Relaxed surfaces of BaYPt4 (R-3m)

Miller indices refer to the conventional cell with roughly a = 5.5 Å, c = 27.1 Å. A slab's termination, or an adsorbate's site, needn't be the most stable one. Unless it was free, the lattice is the bulk crystal's, which may come from another functional.

A (0001) slab with BaPt3Y beyond the crystal's formula (4 Ba, 15 Pt and 4 Y atoms), relaxed in r2SCAN:
23
Lattice="5.5232 0 0 -2.7616 4.7832 0 0 0 32.9525" pbc="T T F"
Ba 0 0 7.89
Pt 2.762 0.042 9.859
Pt 1.417 2.371 9.859
Pt 4.106 2.371 9.859
Y 0 0 11.345
Pt 0 3.189 11.941
Y 2.762 1.594 12.515
Pt 0 1.558 14.033
Pt -1.412 4.004 14.033
Pt 1.412 4.004 14.033
Ba 2.762 1.594 15.959
Pt 0 0 16.476
Ba 0 3.189 16.994
Pt 1.349 0.779 18.919
Pt 4.174 0.779 18.919
Pt 2.762 3.225 18.919
Y 0 3.189 20.437
Pt 2.762 1.594 21.011
Y 0 0 21.607
Pt -1.344 2.413 23.094
Pt 1.344 2.413 23.094
Pt 0 4.741 23.094
Ba 0 0 25.062

A (0001) slab (8 Ba, 32 Pt and 8 Y atoms), relaxed in r2SCAN:
48
Lattice="5.5232 0 0 0 9.5664 0 0 0 33.9893" pbc="T T F"
Pt 0 0 8.153
Ba 2.762 8.101 8.18
Ba 0 3.067 8.302
Pt 1.356 0.777 10.408
Pt 4.167 0.777 10.408
Pt 2.762 3.219 10.402
Pt 1.416 5.529 10.394
Pt 4.107 5.529 10.394
Pt 0 7.976 10.372
Y 0 3.186 11.842
Y 2.762 7.948 11.792
Pt 2.762 1.574 12.482
Pt 0 6.389 12.464
Y 2.762 4.78 13.035
Y 0 9.547 13.035
Pt 0 4.744 14.54
Pt 1.348 2.407 14.553
Pt 4.175 2.407 14.553
Pt 1.414 7.189 14.556
Pt 4.109 7.189 14.556
Pt 2.762 9.521 14.571
Ba 0 0 16.479
Ba 2.762 4.782 16.476
Pt 0 3.193 16.988
Pt 2.762 7.967 17.001
Ba 2.762 1.595 17.511
Ba 0 6.379 17.513
Pt 0 1.64 19.418
Pt 1.347 3.971 19.433
Pt 4.176 3.971 19.433
Pt 2.762 6.417 19.449
Pt 1.414 8.754 19.436
Pt 4.11 8.754 19.436
Y 2.762 1.614 20.954
Y 0 6.381 20.954
Pt 0 0.02 21.507
Pt 2.762 4.772 21.525
Y 2.762 7.975 22.147
Y 0 3.213 22.197
Pt 1.406 0.818 23.582
Pt 4.118 0.818 23.582
Pt 2.762 3.185 23.617
Pt 1.345 5.632 23.595
Pt 4.178 5.632 23.595
Pt 0 7.942 23.587
Ba 2.762 8.094 25.687
Pt 2.762 1.594 25.836
Ba 0 3.06 25.809

A (0001) slab with Ba4Pt7 beyond the crystal's formula (6 Ba, 15 Pt and 2 Y atoms), relaxed in r2SCAN:
23
Lattice="5.5232 0 0 -2.7616 4.7832 0 0 0 32.8091" pbc="T T F"
Ba 0 0 7.727
Pt 2.762 0.006 9.497
Pt 1.386 2.389 9.497
Pt 4.137 2.389 9.497
Ba 0 0 11.278
Pt 0 3.189 11.885
Ba 2.762 1.594 12.418
Pt 0 1.634 14.318
Pt -1.346 3.966 14.318
Pt 1.346 3.966 14.318
Y 2.762 1.594 15.831
Pt 0 0 16.405
Y 0 3.189 16.978
Pt 1.415 0.817 18.491
Pt 4.108 0.817 18.491
Pt 2.762 3.149 18.491
Ba 0 3.189 20.391
Pt 2.762 1.594 20.925
Ba 0 0 21.531
Pt -1.376 2.395 23.312
Pt 1.376 2.395 23.312
Pt 0 4.777 23.312
Ba 0 0 25.083
